Relaxed structures from a DFT study of these cases:
- solid Sn(C6H12NS2)2(C4H9)2 (C6H12NS2 has SMILES CCCCN(C)C(=S)[S-], C4H9 has SMILES [CH2-]CCC); molecular crystal, 2 formula units per primitive cell
- gaseous Sn(C6H12NS2)2(C4H9)2 (C6H12NS2 has SMILES CCCCN(C)C(=S)[S-], C4H9 has SMILES [CH2-]CCC); 2 formula units per primitive cell

They can include metastable forms, forms that only their symmetry keeps from distorting, and reference structures, such as a clean host or a free molecule. Many lattices were held, and may come from another functional.

The crystal (Sn(C6H12NS2)2(C4H9)2), relaxed in rev-vdW-DF2 with the lattice free:
{"group": "C2/c", "cell": {"a": 21.905, "b": 7.036, "c": 18.834, "beta": 115.59}, "sites": [["C", "8f", 0.0569, 0.0731, 0.9306], ["C", "8f", 0.0841, 0.3447, 0.0243], ["C", "8f", 0.0975, 0.1465, 0.2639], ["C", "8f", 0.0992, 0.3623, 0.2585], ["C", "8f", 0.1124, 0.0111, 0.0713], ["C", "8f", 0.1545, 0.4348, 0.0574], ["C", "8f", 0.1695, 0.4371, 0.273], ["C", "8f", 0.17, 0.3478, 0.762], ["C", "8f", 0.1846, 0.4518, 0.998], ["C", "8f", 0.242, 0.019, 0.4627], ["H", "8f", 0.0495, 0.4205, 0.971], ["H", "8f", 0.0619, 0.4107, 0.1999], ["H", "8f", 0.0625, 0.353, 0.0675], ["H", "8f", 0.0721, 0.0733, 0.5766], ["H", "8f", 0.0842, 0.4289, 0.3018], ["H", "8f", 0.1072, 0.0754, 0.2178], ["H", "8f", 0.1336, 0.3066, 0.702], ["H", "8f", 0.1336, 0.0941, 0.3219], ["H", "8f", 0.139, 0.0946, 0.1252], ["H", "8f", 0.1482, 0.0876, 0.5639], ["H", "8f", 0.1505, 0.4227, 0.5798], ["H", "8f", 0.1536, 0.4484, 0.4509], ["H", "8f", 0.1549, 0.273, 0.8034], ["H", "8f", 0.1816, 0.313, 0.9695], ["H", "8f", 0.1865, 0.3645, 0.2327], ["H", "8f", 0.1896, 0.3528, 0.1091], ["H", "8f", 0.2064, 0.3978, 0.3333], ["H", "8f", 0.2106, 0.0803, 0.9158], ["H", "8f", 0.2195, 0.0301, 0.5047], ["H", "8f", 0.2204, 0.2959, 0.7714], ["H", "8f", 0.2378, 0.1599, 0.4353], ["N", "8f", 0.0843, 0.1421, 0.0046], ["S", "8f", 0.0278, 0.2324, 0.8516], ["S", "8f", 0.0504, 0.1657, 0.4138], ["Sn", "4e", 0, 0.0395, 0.25]]}

A free molecule (20 C, 42 H, 2 N, 4 S and 1 Sn atoms), relaxed in rev-vdW-DF2:
69
pbc="F F F"
H 4.58 3.98 2.156
H 2.885 4.001 2.747
H 3.218 4.286 1.024
H -4.05 -3.372 -1.119
H -3.597 -4.933 -1.886
H -3.499 -3.396 -2.809
H 4.476 0.169 6.125
H 2.71 0.319 6.272
H 3.726 1.778 6.224
H 0.763 -5.641 -5.144
H -0.797 -4.95 -5.64
H 0.673 -3.951 -5.689
H -2.968 3.327 -3.902
H -1.86 4.125 -5.043
H -1.833 4.565 -3.319
H -3.886 3.547 2.652
H -4.87 2.625 3.813
H -5.005 2.294 2.07
H 5.538 1.943 1.675
H 4.524 0.482 1.669
H -1.679 -5.736 -0.889
H -0.217 -4.723 -0.88
H 3.327 -0.217 3.892
H 2.584 1.376 4.001
H 0.838 -4.033 -3.178
H -0.705 -3.348 -3.681
H 0.111 3.049 -3.9
H -1.018 1.818 -4.481
H -3.615 0.521 3.224
H -2.502 1.766 3.806
H 5.614 0.831 3.875
H 4.886 2.432 4.033
H -0.249 -6.272 -2.823
H -1.792 -5.618 -3.378
H -0.89 2.89 -1.605
H -2.025 1.656 -2.188
H -3.06 1.13 0.853
H -1.939 2.376 1.439
H 1.058 1.368 -2.139
H -0.093 0.118 -2.732
H -1.666 -0.664 1.964
H -0.528 0.599 2.554
S 1.009 2.728 0.769
S -2.514 -1.134 -1.088
S 2.313 0.033 0.785
S 0.129 -2.371 -0.418
C 2.355 1.748 1.109
C -1.515 -2.506 -0.988
N 3.478 2.286 1.636
N -1.985 -3.722 -1.35
C 3.543 3.72 1.908
C -3.361 -3.863 -1.82
C 3.604 0.764 5.809
C 0.147 -4.728 -5.116
C -1.947 3.724 -4.022
C -4.298 2.55 2.875
C 4.622 1.49 2.093
C -1.151 -4.926 -1.422
C 3.483 0.802 4.287
C -0.114 -4.281 -3.678
C -0.904 2.64 -3.751
C -3.185 1.508 2.976
C 4.714 1.42 3.622
C -0.851 -5.346 -2.864
C -1.008 2.066 -2.332
C -2.373 1.388 1.68
C 0.029 0.983 -2.062
C -1.267 0.346 1.777
Sn -0.117 0.167 -0.056

A free molecule (20 C, 42 H, 2 N, 4 S and 1 Sn atoms), relaxed in rev-vdW-DF2:
69
pbc="F F F"
H -0.14 -5.023 3.308
H -0.481 -3.496 4.19
H 1.153 -3.8 3.558
H 0.963 5.812 -1.573
H 1.124 5.748 -3.362
H 2.423 5.107 -2.3
H -5.219 -2.252 2.683
H -4.683 -3.748 3.48
H -5.314 -3.804 1.819
H 3.033 1.326 -6.114
H 4.058 2.514 -5.277
H 4.023 0.823 -4.725
H 2.607 -3.002 -1.585
H 4.287 -2.51 -1.903
H 3.039 -2.277 -3.151
H -4.792 0.617 2.605
H -5.002 1.304 4.233
H -4.025 -0.165 4.005
H -0.652 -5.13 1.064
H -1.162 -3.652 0.216
H -0.401 4.279 -4.222
H -0.452 2.603 -3.631
H -3.33 -2.433 1.027
H -2.716 -2.368 2.677
H 1.628 1.076 -4.013
H 2.648 2.25 -3.19
H 1.867 -0.602 -1.684
H 3.52 -0.083 -2.022
H -2.539 1.85 4.324
H -3.309 2.65 2.948
H -3.112 -4.946 1.037
H -2.518 -4.886 2.699
H 0.935 2.82 -5.687
H 1.989 4 -4.901
H 2.684 -1.572 0.536
H 4.291 -0.939 0.175
H -1.759 -0.001 2.811
H -2.512 0.81 1.431
H 3.175 1.434 -0.02
H 3.256 0.725 1.619
H -0.236 1.996 3.163
H -0.972 2.797 1.742
S 0.938 -1.15 2.957
S 1.361 3.672 0.088
S -0.357 -1.37 0.273
S -0.182 1.604 -1.433
C 0.079 -2.065 1.813
C 0.629 3.149 -1.351
N -0.276 -3.343 2.078
N 0.664 3.924 -2.461
C 0.083 -3.95 3.358
C 1.333 5.221 -2.422
C -4.704 -3.21 2.519
C 3.403 1.64 -5.125
C 3.233 -2.234 -2.067
C -4.282 0.811 3.562
C -1.133 -4.145 1.197
C 0.205 3.47 -3.78
C -3.292 -2.997 1.975
C 2.248 1.972 -4.182
C 2.925 -0.852 -1.495
C -3.029 1.661 3.352
C -2.551 -4.316 1.751
C 1.367 3.105 -4.711
C 3.211 -0.759 0.005
C -2.024 0.992 2.406
C 2.844 0.593 0.607
C -0.765 1.824 2.212
Sn 0.696 0.904 0.883
